Relaxed surfaces of Mg7FeVMo15O56 (P1)

Miller indices refer to the conventional cell with roughly a = 8.5 Å, b = 9.2 Å, c = 16.2 Å, alpha = 90.1°, beta = 96.8°, gamma = 90.2°. A slab's termination, or an adsorbate's site, needn't be the most stable one. Unless it was free, the lattice is the bulk crystal's, which may come from another functional.

A (010) slab (1 Fe, 7 Mg, 15 Mo, 56 O and 1 V atoms, net moment 5 μB), relaxed in r2SCAN+U with the first 40 atoms held:
80
Lattice="8.3709 0 0 1.9667 15.7369 0 0 0 24.8012" pbc="T T F"
Fe 7.209 2.882 8.948
O 2.694 3.753 8.941
Mg 3.924 10.781 8.936
O 7.807 11.773 8.96
O 0.42 1.869 9.511
O 5.611 9.665 9.519
O 3.52 14.691 9.539
O 6.727 6.977 9.603
O 8.034 4.515 9.704
O 5.02 12.35 9.717
Mo 8.233 6.233 9.989
Mo 5.075 14.079 9.965
Mo 7.064 10.496 10.141
V 1.948 2.548 10.151
O 3.006 1.341 10.36
O 8.258 9.304 10.358
O 6.159 2.571 10.635
O 4.175 7.288 10.619
O 9.392 15.158 10.623
O 2.919 10.443 10.69
O 1.717 3.339 11.591
O 8.695 6.508 11.632
O 5.501 14.371 11.617
O 6.773 11.207 11.695
O 5.665 5.333 11.903
O 2.462 13.177 11.924
Mo 4.484 6.533 12.148
Mo 9.662 14.39 12.153
Mo 5.706 2.248 12.299
Mo 2.467 10.135 12.334
O 5.595 0.532 12.551
O 2.378 8.411 12.589
O 4.204 2.94 12.765
O 3.029 5.725 12.788
O 9.305 10.812 12.759
O 8.184 13.587 12.755
O 5.218 7.799 13.34
Mg 1.339 6.829 13.385
Mg 6.498 14.7 13.364
O 2.002 15.637 13.372
O 1.992 7.526 6.112
O 7.254 15.367 6.087
O 3.613 4.148 6.234
O 8.773 12.136 6.192
O 4.073 1.576 7.528
Mo 5.188 0.296 7.626
Mo 1.884 8.212 7.644
O 9.131 9.495 7.552
Mo 4.077 4.343 7.834
Mo 9.21 12.395 7.791
O 9.28 14.155 8.009
O 6.784 1.116 8.113
O 5.796 3.769 8.062
O 4.199 6.091 8.07
O 3.499 8.931 8.13
O 2.475 11.799 8.073
O 6.384 14.752 8.829
O 1.162 6.892 8.851
Mg 4.967 7.748 8.918
Mg 10.235 15.69 8.955
Mg 2.4 3.796 13.311
O 7.006 2.901 13.424
Mg 7.57 11.687 13.397
O 3.762 10.817 13.47
O 0.943 4.99 14.163
O 6.102 12.876 14.183
O 1.511 2.27 14.284
O 8.259 7.811 14.266
O 6.698 10.142 14.337
O 5.077 15.702 14.26
Mo 1.458 0.519 14.531
Mo 6.617 8.386 14.538
Mo 7.724 4.227 14.643
O 6.577 5.492 14.695
Mo 4.493 12.143 14.665
O 3.371 13.433 14.717
O 1.028 0.285 16.136
O 6.165 8.106 16.131
O 7.809 3.575 16.192
O 4.574 11.494 16.215

A (010) slab with OH added as an adsorbate (1 Fe, 1 H, 7 Mg, 15 Mo, 57 O and 1 V atoms, net moment 6 μB), relaxed in r2SCAN+U with the first 24 atoms held:
82
Lattice="8.3709 0 0 1.9667 15.7369 0 0 0 24.8012" pbc="T T F"
O 1.992 7.526 6.112
O 7.254 15.367 6.087
O 3.613 4.148 6.234
O 8.773 12.136 6.191
O 4.073 1.576 7.528
Mo 5.188 0.296 7.626
Mo 1.884 8.212 7.644
O 9.131 9.495 7.552
Mo 4.077 4.343 7.833
Mo 9.21 12.395 7.791
O 9.28 14.155 8.009
O 6.784 1.116 8.113
O 5.796 3.769 8.062
O 4.199 6.091 8.07
O 3.499 8.931 8.129
O 2.475 11.799 8.072
O 6.384 14.752 8.829
Fe 7.209 2.882 8.948
O 2.694 3.753 8.941
O 1.162 6.892 8.851
Mg 4.967 7.748 8.917
Mg 3.924 10.781 8.936
O 7.807 11.773 8.96
Mg 10.235 15.69 8.954
O 0.497 1.866 9.271
O 5.674 9.666 9.289
O 3.516 14.708 9.325
O 6.709 6.963 9.387
O 8.113 4.511 9.488
O 5.023 12.342 9.492
Mo 5.037 14.063 9.848
Mo 8.196 6.222 9.881
V 1.979 2.505 10.04
Mo 7.084 10.475 10.057
O 3.011 1.293 10.335
O 8.248 9.279 10.385
O 6.214 2.516 10.605
O 4.232 7.483 10.771
O 2.958 10.392 10.757
O 9.466 15.277 10.771
O 1.638 3.312 11.454
O 5.415 14.294 11.526
O 8.579 6.46 11.556
O 6.667 11.204 11.584
O 5.719 5.461 11.872
O 2.513 13.215 11.93
Mo 5.85 2.316 12.335
Mo 4.565 6.642 12.258
Mo 9.771 14.454 12.279
Mo 2.475 10.159 12.417
O 5.644 0.619 12.734
O 4.385 3.12 12.806
O 2.339 8.438 12.765
O 9.32 10.908 12.794
O 3.097 5.788 12.875
O 8.26 13.663 12.896
Mg 2.508 3.834 13.1
O 7.269 2.986 13.238
Mg 1.249 6.724 13.229
Mg 6.438 14.71 13.184
Mg 7.543 11.765 13.287
O 5.358 7.779 13.5
O 3.776 10.816 13.546
O 2.19 15.624 13.46
O 0.894 4.846 14.001
O 6.027 12.908 14.06
O 5.004 15.685 14.148
O 1.84 2.417 14.295
O 8.269 7.684 14.295
O 6.884 10.207 14.348
Mo 1.534 0.698 14.638
Mo 6.738 8.474 14.632
Mo 4.497 12.164 14.723
Mo 8.12 3.764 14.899
O 3.323 13.383 14.917
O 7.806 1.826 15.171
O 6.799 4.722 15.283
O 6.326 8.218 16.241
O 4.771 11.482 16.239
O 1.422 0.533 16.32
O 0.506 3.54 16.596
H 0.947 2.718 16.859

A (010) slab with O added as an adsorbate (1 Fe, 7 Mg, 15 Mo, 57 O and 1 V atoms, net moment 5 μB), relaxed in r2SCAN+U with the first 24 atoms held:
81
Lattice="8.3709 0 0 1.9667 15.7369 0 0 0 24.8012" pbc="T T F"
O 1.992 7.526 6.112
O 7.254 15.367 6.087
O 3.613 4.148 6.234
O 8.773 12.136 6.191
O 4.073 1.576 7.528
Mo 5.188 0.296 7.626
Mo 1.884 8.212 7.644
O 9.131 9.495 7.552
Mo 4.077 4.343 7.833
Mo 9.21 12.395 7.791
O 9.28 14.155 8.009
O 6.784 1.116 8.113
O 5.796 3.769 8.062
O 4.199 6.091 8.07
O 3.499 8.931 8.129
O 2.475 11.799 8.072
O 6.384 14.752 8.829
Fe 7.209 2.882 8.948
O 2.694 3.753 8.941
O 1.162 6.892 8.851
Mg 4.967 7.748 8.917
Mg 3.924 10.781 8.936
O 7.807 11.773 8.96
Mg 10.235 15.69 8.954
O 0.494 1.867 9.282
O 6.721 6.969 9.348
O 5.672 9.662 9.284
O 3.527 14.728 9.332
O 8.112 4.511 9.484
O 5.019 12.347 9.478
Mo 8.191 6.225 9.874
Mo 5.041 14.06 9.851
Mo 7.089 10.466 10.046
V 1.959 2.535 10.063
O 2.998 1.336 10.388
O 8.254 9.273 10.384
O 6.203 2.5 10.602
O 2.989 10.403 10.732
O 4.293 7.395 10.807
O 9.462 15.24 10.75
O 1.578 3.357 11.46
O 5.419 14.284 11.535
O 8.561 6.485 11.554
O 6.674 11.223 11.556
O 5.74 5.275 11.697
O 2.564 13.202 11.881
Mo 4.659 6.476 12.241
Mo 9.81 14.423 12.249
Mo 5.739 2.267 12.298
Mo 2.523 10.162 12.395
O 5.619 0.561 12.647
O 4.242 3.008 12.744
O 2.41 8.444 12.715
O 9.358 10.889 12.777
O 3.13 5.718 12.874
O 8.319 13.616 12.884
Mg 2.391 3.787 13.169
Mg 1.34 6.776 13.17
Mg 6.508 14.631 13.17
Mg 7.58 11.689 13.265
O 7.081 2.906 13.369
O 5.507 7.627 13.42
O 2.217 15.63 13.411
O 3.808 10.83 13.534
O 0.777 4.944 13.959
O 6.108 12.845 14.056
O 6.857 10.095 14.199
O 1.74 2.258 14.25
O 8.473 7.777 14.334
O 5.242 15.642 14.267
O 5.796 4.937 14.502
Mo 1.661 0.527 14.574
Mo 7.627 4.253 14.641
Mo 6.841 8.38 14.608
Mo 4.539 12.177 14.691
O 3.42 13.47 14.789
O 6.704 5.822 15.221
O 7.897 3.394 16.045
O 1.27 0.359 16.199
O 6.443 8.314 16.239
O 4.74 11.543 16.236

A (010) slab with O added as an adsorbate (1 Fe, 7 Mg, 15 Mo, 57 O and 1 V atoms, net moment 5 μB), relaxed in r2SCAN+U with the first 24 atoms held:
81
Lattice="8.3709 0 0 1.9667 15.7369 0 0 0 24.8012" pbc="T T F"
O 1.992 7.526 6.112
O 7.254 15.367 6.087
O 3.613 4.148 6.234
O 8.773 12.136 6.191
O 4.073 1.576 7.528
Mo 5.188 0.296 7.626
Mo 1.884 8.212 7.644
O 9.131 9.495 7.552
Mo 4.077 4.343 7.833
Mo 9.21 12.395 7.791
O 9.28 14.155 8.009
O 6.784 1.116 8.113
O 5.796 3.769 8.062
O 4.199 6.091 8.07
O 3.499 8.931 8.129
O 2.475 11.799 8.072
O 6.384 14.752 8.829
Fe 7.209 2.882 8.948
O 2.694 3.753 8.941
O 1.162 6.892 8.851
Mg 4.967 7.748 8.917
Mg 3.924 10.781 8.936
O 7.807 11.773 8.96
Mg 10.235 15.69 8.954
O 0.498 1.865 9.267
O 5.671 9.664 9.297
O 3.524 14.72 9.34
O 6.709 6.96 9.375
O 8.121 4.508 9.474
O 5.022 12.345 9.498
Mo 8.194 6.219 9.87
Mo 5.043 14.065 9.858
V 1.964 2.521 10.05
Mo 7.087 10.473 10.056
O 2.999 1.316 10.365
O 8.255 9.28 10.382
O 6.232 2.545 10.624
O 4.228 7.393 10.769
O 2.981 10.409 10.751
O 9.459 15.263 10.753
O 1.585 3.325 11.46
O 8.581 6.468 11.542
O 5.435 14.299 11.536
O 6.68 11.209 11.581
O 5.713 5.371 11.885
O 2.555 13.239 11.908
Mo 5.782 2.315 12.331
Mo 4.568 6.568 12.266
Mo 9.797 14.462 12.263
Mo 2.51 10.179 12.414
O 5.682 0.603 12.688
O 4.255 3.018 12.76
O 2.392 8.458 12.754
O 9.344 10.906 12.787
O 3.089 5.744 12.904
O 8.307 13.644 12.892
Mg 2.411 3.732 13.163
Mg 1.293 6.799 13.177
Mg 6.515 14.691 13.173
Mg 7.57 11.735 13.286
O 7.079 3.013 13.381
O 5.356 7.767 13.448
O 2.199 15.667 13.428
O 3.791 10.865 13.546
O 0.801 4.884 13.833
O 6.087 12.894 14.053
O 8.293 7.716 14.24
O 5.224 15.699 14.24
O 1.679 2.29 14.331
O 6.855 10.182 14.317
Mo 1.641 0.545 14.606
Mo 6.736 8.444 14.597
Mo 4.519 12.232 14.69
O 3.404 13.529 14.778
Mo 7.578 4.119 14.932
O 6.322 5.26 15.016
O 0.859 5.046 15.299
O 1.289 0.324 16.231
O 7.417 3.023 16.202
O 6.35 8.204 16.213
O 4.713 11.61 16.24

A (010) slab with O added as an adsorbate (1 Fe, 7 Mg, 15 Mo, 57 O and 1 V atoms, net moment 7 μB), relaxed in r2SCAN+U with the first 24 atoms held:
81
Lattice="8.3709 0 0 1.9667 15.7369 0 0 0 24.8012" pbc="T T F"
O 1.992 7.526 6.112
O 7.254 15.367 6.087
O 3.613 4.148 6.234
O 8.773 12.136 6.191
O 4.073 1.576 7.528
Mo 5.188 0.296 7.626
Mo 1.884 8.212 7.644
O 9.131 9.495 7.552
Mo 4.077 4.343 7.833
Mo 9.21 12.395 7.791
O 9.28 14.155 8.009
O 6.784 1.116 8.113
O 5.796 3.769 8.062
O 4.199 6.091 8.07
O 3.499 8.931 8.129
O 2.475 11.799 8.072
O 6.384 14.752 8.829
Fe 7.209 2.882 8.948
O 2.694 3.753 8.941
O 1.162 6.892 8.851
Mg 4.967 7.748 8.917
Mg 3.924 10.781 8.936
O 7.807 11.773 8.96
Mg 10.235 15.69 8.954
O 0.5 1.864 9.25
O 5.669 9.664 9.305
O 3.522 14.715 9.345
O 6.709 6.97 9.372
O 8.115 4.512 9.485
O 5.022 12.348 9.507
Mo 8.192 6.226 9.873
Mo 5.044 14.069 9.864
V 1.969 2.506 10.038
Mo 7.087 10.475 10.058
O 3.002 1.295 10.338
O 8.257 9.282 10.379
O 6.265 2.546 10.65
O 4.186 7.373 10.74
O 2.989 10.384 10.755
O 9.462 15.26 10.758
O 1.585 3.289 11.455
O 8.58 6.494 11.541
O 5.443 14.306 11.541
O 6.689 11.209 11.586
O 5.727 5.389 11.838
O 2.568 13.234 11.897
Mo 4.571 6.571 12.235
Mo 5.785 2.326 12.348
Mo 9.816 14.458 12.263
Mo 2.516 10.154 12.416
O 5.69 0.614 12.712
O 4.248 3.025 12.728
O 2.382 8.435 12.761
O 9.358 10.897 12.787
O 3.116 5.733 12.9
O 8.329 13.642 12.907
Mg 2.386 3.742 13.162
Mg 1.308 6.742 13.19
Mg 6.538 14.677 13.174
Mg 7.589 11.722 13.286
O 5.364 7.83 13.356
O 2.236 15.664 13.413
O 7.027 3.061 13.454
O 3.8 10.841 13.547
O 0.788 4.864 13.816
O 6.096 12.864 14.043
O 1.775 2.252 14.324
O 8.294 7.653 14.279
O 6.902 10.138 14.311
O 5.263 15.641 14.29
Mo 1.679 0.519 14.611
Mo 6.72 8.409 14.576
Mo 4.525 12.215 14.682
Mo 7.572 4.383 14.8
O 6.26 5.483 14.823
O 3.409 13.511 14.775
O 8.861 5.763 15.686
O 1.287 0.326 16.232
O 7.631 3.47 16.219
O 6.26 8.189 16.174
O 4.729 11.591 16.23

A (010) slab with O2H added as an adsorbate (1 Fe, 1 H, 7 Mg, 15 Mo, 58 O and 1 V atoms, net moment 6 μB), relaxed in r2SCAN+U with the first 24 atoms held:
83
Lattice="8.3709 0 0 1.9667 15.7369 0 0 0 24.8012" pbc="T T F"
O 1.992 7.526 6.112
O 7.254 15.367 6.087
O 3.613 4.148 6.234
O 8.773 12.136 6.191
O 4.073 1.576 7.528
Mo 5.188 0.296 7.626
Mo 1.884 8.212 7.644
O 9.131 9.495 7.552
Mo 4.077 4.343 7.833
Mo 9.21 12.395 7.791
O 9.28 14.155 8.009
O 6.784 1.116 8.113
O 5.796 3.769 8.062
O 4.199 6.091 8.07
O 3.499 8.931 8.129
O 2.475 11.799 8.072
O 6.384 14.752 8.829
Fe 7.209 2.882 8.948
O 2.694 3.753 8.941
O 1.162 6.892 8.851
Mg 4.967 7.748 8.917
Mg 3.924 10.781 8.936
O 7.807 11.773 8.96
Mg 10.235 15.69 8.954
O 0.495 1.865 9.268
O 5.671 9.666 9.299
O 3.524 14.722 9.345
O 6.715 6.973 9.384
O 8.115 4.513 9.476
O 5.019 12.349 9.501
Mo 8.196 6.223 9.878
Mo 5.044 14.068 9.862
V 1.964 2.52 10.052
Mo 7.089 10.473 10.056
O 2.998 1.312 10.361
O 8.257 9.28 10.383
O 6.236 2.547 10.637
O 4.206 7.397 10.74
O 2.979 10.398 10.747
O 9.455 15.259 10.755
O 1.58 3.316 11.462
O 8.594 6.467 11.549
O 5.438 14.302 11.541
O 6.684 11.213 11.579
O 5.736 5.381 11.808
O 2.559 13.226 11.889
Mo 4.594 6.571 12.223
Mo 5.766 2.331 12.338
Mo 9.808 14.451 12.257
Mo 2.516 10.161 12.411
O 5.673 0.621 12.705
O 4.238 3.037 12.741
O 2.406 8.442 12.75
O 9.353 10.89 12.798
O 3.133 5.741 12.876
O 8.319 13.639 12.898
Mg 2.371 3.783 13.176
Mg 1.323 6.752 13.196
Mg 6.528 14.68 13.173
Mg 7.579 11.716 13.284
O 7.042 3.06 13.417
O 5.387 7.8 13.37
O 2.224 15.653 13.415
O 3.804 10.845 13.54
O 0.891 4.94 13.993
O 6.1 12.876 14.056
O 8.361 7.772 14.238
O 1.746 2.258 14.297
O 6.849 10.157 14.303
O 5.248 15.654 14.278
Mo 1.665 0.528 14.598
Mo 6.76 8.414 14.566
Mo 7.695 4.34 14.721
Mo 4.536 12.202 14.687
O 6.454 5.525 14.782
O 3.412 13.49 14.784
O 7.766 3.428 16.145
O 1.281 0.337 16.224
O 6.361 8.184 16.185
O 4.73 11.571 16.237
O 8.499 5.873 16.524
O 1.418 6.168 16.495
H 1.585 6.577 17.366

A (010) slab with O2H added as an adsorbate (1 Fe, 1 H, 7 Mg, 15 Mo, 58 O and 1 V atoms, net moment 6 μB), relaxed in r2SCAN+U with the first 24 atoms held:
83
Lattice="8.3709 0 0 1.9667 15.7369 0 0 0 24.8012" pbc="T T F"
O 1.992 7.526 6.112
O 7.254 15.367 6.087
O 3.613 4.148 6.234
O 8.773 12.136 6.191
O 4.073 1.576 7.528
Mo 5.188 0.296 7.626
Mo 1.884 8.212 7.644
O 9.131 9.495 7.552
Mo 4.077 4.343 7.833
Mo 9.21 12.395 7.791
O 9.28 14.155 8.009
O 6.784 1.116 8.113
O 5.796 3.769 8.062
O 4.199 6.091 8.07
O 3.499 8.931 8.129
O 2.475 11.799 8.072
O 6.384 14.752 8.829
Fe 7.209 2.882 8.948
O 2.694 3.753 8.941
O 1.162 6.892 8.851
Mg 4.967 7.748 8.917
Mg 3.924 10.781 8.936
O 7.807 11.773 8.96
Mg 10.235 15.69 8.954
O 0.496 1.866 9.266
O 5.671 9.665 9.299
O 3.524 14.721 9.345
O 6.715 6.973 9.383
O 8.113 4.513 9.48
O 5.02 12.349 9.501
Mo 8.196 6.224 9.879
Mo 5.044 14.067 9.862
V 1.964 2.52 10.051
Mo 7.089 10.472 10.055
O 2.998 1.312 10.362
O 8.258 9.28 10.382
O 6.236 2.54 10.636
O 4.204 7.387 10.738
O 2.983 10.394 10.749
O 9.459 15.255 10.756
O 1.58 3.316 11.46
O 5.438 14.3 11.541
O 8.587 6.47 11.552
O 6.684 11.212 11.579
O 5.731 5.365 11.803
O 2.561 13.22 11.89
Mo 4.594 6.56 12.219
Mo 5.766 2.327 12.337
Mo 9.81 14.444 12.257
Mo 2.517 10.156 12.411
O 5.672 0.617 12.707
O 4.237 3.031 12.739
O 2.404 8.437 12.748
O 9.355 10.887 12.797
O 3.132 5.738 12.882
O 8.32 13.633 12.897
Mg 2.371 3.776 13.175
Mg 1.321 6.746 13.197
Mg 6.53 14.673 13.173
Mg 7.581 11.708 13.284
O 7.042 3.057 13.415
O 5.399 7.788 13.359
O 2.226 15.643 13.419
O 3.805 10.838 13.543
O 0.887 4.93 13.988
O 6.102 12.866 14.055
O 1.752 2.248 14.294
O 8.369 7.756 14.266
O 6.856 10.14 14.297
O 5.25 15.641 14.282
Mo 1.668 0.519 14.6
Mo 6.762 8.399 14.567
Mo 7.692 4.336 14.723
Mo 4.537 12.195 14.689
O 6.449 5.521 14.782
O 3.414 13.483 14.789
O 7.756 3.414 16.142
O 1.282 0.333 16.225
O 6.342 8.176 16.182
O 4.735 11.562 16.238
O 8.503 5.848 16.495
O 1.438 6.067 16.5
H 1.602 6.508 17.356

A (010) slab (1 Fe, 7 Mg, 15 Mo, 56 O and 1 V atoms, net moment 5 μB), relaxed in r2SCAN+U with the first 24 atoms held:
80
Lattice="8.3709 0 0 1.9667 15.7369 0 0 0 24.8012" pbc="T T F"
O 1.992 7.526 6.112
O 7.254 15.367 6.087
O 3.613 4.148 6.234
O 8.773 12.136 6.191
O 4.073 1.576 7.528
Mo 5.188 0.296 7.626
Mo 1.884 8.212 7.644
O 9.131 9.495 7.552
Mo 4.077 4.343 7.833
Mo 9.21 12.395 7.791
O 9.28 14.155 8.009
O 6.784 1.116 8.113
O 5.796 3.769 8.062
O 4.199 6.091 8.07
O 3.499 8.931 8.129
O 2.475 11.799 8.072
O 6.384 14.752 8.829
Fe 7.209 2.882 8.948
O 2.694 3.753 8.941
O 1.162 6.892 8.851
Mg 4.967 7.748 8.917
Mg 3.924 10.781 8.936
O 7.807 11.773 8.96
Mg 10.235 15.69 8.954
O 0.492 1.867 9.28
O 5.674 9.664 9.29
O 3.525 14.725 9.333
O 6.719 6.972 9.392
O 8.111 4.513 9.482
O 5.021 12.346 9.486
Mo 8.2 6.224 9.886
Mo 5.04 14.062 9.853
V 1.957 2.536 10.062
Mo 7.088 10.47 10.054
O 2.997 1.338 10.388
O 8.257 9.278 10.383
O 6.229 2.539 10.641
O 4.227 7.381 10.74
O 2.987 10.409 10.747
O 9.436 15.232 10.736
O 1.571 3.354 11.459
O 5.412 14.287 11.537
O 8.597 6.465 11.559
O 6.673 11.207 11.576
O 5.743 5.343 11.817
O 2.54 13.201 11.882
Mo 4.616 6.554 12.223
Mo 9.781 14.422 12.24
Mo 5.733 2.287 12.327
Mo 2.512 10.171 12.408
O 5.613 0.575 12.653
O 4.221 3.015 12.743
O 2.419 8.451 12.734
O 9.337 10.881 12.783
O 3.145 5.744 12.883
O 8.293 13.617 12.884
Mg 2.383 3.792 13.172
Mg 1.342 6.779 13.202
Mg 6.492 14.65 13.174
Mg 7.559 11.689 13.294
O 5.421 7.768 13.366
O 2.18 15.638 13.393
O 7.012 2.934 13.464
O 3.782 10.862 13.553
O 0.928 4.972 14.022
O 6.087 12.864 14.066
O 1.661 2.261 14.24
O 8.406 7.778 14.279
O 6.847 10.131 14.311
O 5.218 15.678 14.251
Mo 1.624 0.527 14.564
Mo 7.737 4.284 14.641
Mo 6.786 8.387 14.583
O 6.602 5.562 14.723
Mo 4.508 12.222 14.697
O 3.405 13.532 14.766
O 1.237 0.357 16.189
O 7.917 3.654 16.19
O 6.364 8.159 16.191
O 4.688 11.61 16.253

A (010) slab with OH added as an adsorbate (1 Fe, 1 H, 7 Mg, 15 Mo, 57 O and 1 V atoms, net moment 2 μB), relaxed in r2SCAN+U with the first 24 atoms held:
82
Lattice="8.3709 0 0 1.9667 15.7369 0 0 0 24.8012" pbc="T T F"
O 7.809 3.575 6.109
O 4.574 11.494 6.087
O 1.028 0.285 6.165
O 6.165 8.106 6.171
O 6.577 5.492 7.606
Mo 4.493 12.143 7.636
O 3.371 13.433 7.585
Mo 7.724 4.227 7.658
Mo 1.458 0.519 7.771
Mo 6.617 8.386 7.763
O 1.511 2.27 8.018
O 8.259 7.811 8.036
O 6.698 10.142 7.964
O 5.077 15.702 8.041
O 0.943 4.99 8.138
O 6.102 12.876 8.118
O 3.762 10.817 8.832
O 7.006 2.901 8.877
Mg 1.339 6.829 8.916
Mg 7.57 11.687 8.905
Mg 6.498 14.7 8.938
O 2.002 15.637 8.93
Mg 2.4 3.796 8.99
O 5.218 7.799 8.961
O 3.1 5.716 9.295
O 9.281 10.825 9.335
O 8.25 13.574 9.292
O 4.198 2.991 9.5
O 2.385 8.41 9.471
O 5.59 0.543 9.551
Mo 2.416 10.12 9.84
Mo 5.699 2.242 9.953
Mo 9.681 14.351 10.048
Mo 4.508 6.511 10.07
O 2.466 13.149 10.397
O 5.675 5.335 10.461
O 8.642 6.499 10.688
O 6.75 11.301 10.713
O 5.512 14.341 10.734
O 1.662 3.517 10.799
O 4.045 7.307 11.546
O 2.776 10.36 11.523
O 6.25 2.439 11.614
O 9.242 15.105 11.551
O 2.959 1.487 11.921
O 8.23 9.318 11.88
V 1.903 2.67 12.207
Mo 7.09 10.524 12.235
Mo 8.148 6.17 12.32
Mo 5.034 14.097 12.392
O 7.935 4.425 12.537
O 4.923 12.375 12.716
O 0.365 1.892 12.817
O 6.681 6.987 12.764
O 3.504 14.824 12.789
O 5.619 9.703 12.901
Mg 3.796 10.718 13.197
Mg 10.12 15.707 13.217
Fe 7.193 2.853 13.314
Mg 4.886 7.776 13.278
O 7.892 11.769 13.361
O 2.567 3.793 13.486
O 1.088 6.769 13.462
O 6.338 14.754 13.524
O 5.594 3.731 13.782
O 6.628 1.154 13.949
O 3.364 8.901 14.026
O 4.149 6.164 14.183
O 2.464 11.775 14.2
O 9.316 14.201 14.275
Mo 4.073 4.413 14.414
Mo 9.248 12.45 14.533
Mo 1.813 8.14 14.623
Mo 5.1 0.37 14.664
O 9.02 9.38 14.745
O 3.911 1.562 14.849
H 0.482 3.242 14.789
O 7.884 3.277 14.867
O 3.906 4.163 16.066
O 8.838 12.188 16.139
O 2.025 7.493 16.161
O 7.355 15.469 16.191

A (010) slab with OH added as an adsorbate (1 Fe, 1 H, 7 Mg, 15 Mo, 57 O and 1 V atoms, net moment 6 μB), relaxed in r2SCAN+U with the first 24 atoms held:
82
Lattice="8.3709 0 0 1.9667 15.7369 0 0 0 24.8012" pbc="T T F"
O 7.809 3.575 6.109
O 4.574 11.494 6.087
O 1.028 0.285 6.165
O 6.165 8.106 6.171
O 6.577 5.492 7.606
Mo 4.493 12.143 7.636
O 3.371 13.433 7.585
Mo 7.724 4.227 7.658
Mo 1.458 0.519 7.771
Mo 6.617 8.386 7.763
O 1.511 2.27 8.018
O 8.259 7.811 8.036
O 6.698 10.142 7.964
O 5.077 15.702 8.041
O 0.943 4.99 8.138
O 6.102 12.876 8.118
O 3.762 10.817 8.832
O 7.006 2.901 8.877
Mg 1.339 6.829 8.916
Mg 7.57 11.687 8.905
Mg 6.498 14.7 8.938
O 2.002 15.637 8.93
Mg 2.4 3.796 8.99
O 5.218 7.799 8.961
O 3.091 5.716 9.315
O 9.286 10.822 9.341
O 8.251 13.578 9.308
O 4.187 2.991 9.387
O 2.395 8.408 9.468
O 5.587 0.545 9.559
Mo 2.421 10.117 9.845
Mo 5.664 2.254 9.919
Mo 4.502 6.518 10.077
Mo 9.687 14.355 10.058
O 2.469 13.148 10.394
O 5.664 5.334 10.455
O 8.694 6.518 10.699
O 6.789 11.276 10.718
O 5.537 14.325 10.731
O 1.715 3.427 10.805
O 2.791 10.349 11.53
O 6.111 2.529 11.601
O 4.05 7.306 11.563
O 9.272 15.116 11.565
O 3.128 1.45 11.871
O 8.266 9.285 11.897
V 2.041 2.594 12.199
Mo 7.128 10.501 12.24
Mo 8.215 6.258 12.349
Mo 5.058 14.07 12.386
O 8.044 4.533 12.645
O 4.959 12.345 12.696
O 0.492 1.806 12.797
O 6.701 7.006 12.765
O 3.523 14.785 12.777
O 5.654 9.683 12.901
Mg 3.845 10.707 13.188
Fe 7.16 2.85 13.287
Mg 4.91 7.761 13.288
Mg 10.146 15.639 13.273
O 2.714 3.766 13.429
O 7.925 11.734 13.372
O 1.139 6.878 13.504
O 6.331 14.723 13.549
O 6.628 1.043 13.968
O 3.427 8.91 14.064
O 5.756 3.771 14.199
O 4.2 6.138 14.217
O 2.539 11.73 14.241
O 9.375 14.103 14.296
Mo 4.103 4.404 14.513
Mo 9.303 12.359 14.569
Mo 5.097 0.335 14.691
H 0.915 3.367 14.738
Mo 1.852 8.231 14.673
O 8.54 2.744 14.809
O 9.094 9.511 14.774
O 3.975 1.606 14.852
O 3.675 4.234 16.127
O 2.039 7.579 16.213
O 8.899 12.133 16.183
O 7.334 15.441 16.225

A (010) slab with O added as an adsorbate (1 Fe, 7 Mg, 15 Mo, 57 O and 1 V atoms, net moment 5 μB), relaxed in r2SCAN+U with the first 24 atoms held:
81
Lattice="8.3709 0 0 1.9667 15.7369 0 0 0 24.8012" pbc="T T F"
O 7.809 3.575 6.109
O 4.574 11.494 6.087
O 1.028 0.285 6.165
O 6.165 8.106 6.171
O 6.577 5.492 7.606
Mo 4.493 12.143 7.636
O 3.371 13.433 7.585
Mo 7.724 4.227 7.658
Mo 1.458 0.519 7.771
Mo 6.617 8.386 7.763
O 1.511 2.27 8.018
O 8.259 7.811 8.036
O 6.698 10.142 7.964
O 5.077 15.702 8.041
O 0.943 4.99 8.138
O 6.102 12.876 8.118
O 3.762 10.817 8.832
O 7.006 2.901 8.877
Mg 1.339 6.829 8.916
Mg 7.57 11.687 8.905
Mg 6.498 14.7 8.938
O 2.002 15.637 8.93
Mg 2.4 3.796 8.99
O 5.218 7.799 8.961
O 4.181 2.969 9.313
O 3.099 5.722 9.292
O 9.286 10.821 9.344
O 8.263 13.572 9.263
O 2.396 8.41 9.48
O 5.588 0.544 9.556
Mo 2.423 10.12 9.85
Mo 5.645 2.257 9.895
Mo 9.695 14.328 10.033
Mo 4.51 6.505 10.071
O 5.669 5.309 10.423
O 2.482 13.124 10.365
O 8.726 6.519 10.699
O 6.792 11.293 10.716
O 5.559 14.329 10.746
O 1.791 3.512 10.841
O 2.802 10.359 11.532
O 6.02 2.547 11.598
O 4.07 7.273 11.573
O 9.246 15.038 11.556
O 3.113 1.458 11.901
O 8.286 9.297 11.868
V 2.082 2.648 12.229
Mo 7.142 10.503 12.228
Mo 8.251 6.248 12.347
O 0.366 1.665 12.35
Mo 5.103 14.077 12.408
O 8.069 4.515 12.614
O 6.737 7.003 12.737
O 4.996 12.353 12.713
O 3.564 14.782 12.815
O 5.673 9.679 12.888
Fe 7.153 2.848 13.191
Mg 3.871 10.711 13.182
Mg 10.153 15.554 13.243
O 3.007 3.835 13.304
Mg 4.946 7.761 13.286
O 7.933 11.728 13.369
O 1.16 6.89 13.51
O 6.397 14.727 13.546
O 0.748 2.235 13.666
O 6.749 1.053 13.984
O 3.447 8.91 14.049
O 2.568 11.735 14.243
O 5.927 3.761 14.277
O 4.361 6.17 14.303
O 9.355 14.07 14.298
Mo 4.246 4.423 14.524
Mo 9.316 12.32 14.576
Mo 5.208 0.317 14.695
Mo 1.862 8.264 14.659
O 9.125 9.57 14.729
O 4.092 1.586 14.844
O 3.727 4.183 16.102
O 2.038 7.644 16.211
O 8.92 12.101 16.191
O 7.422 15.43 16.235
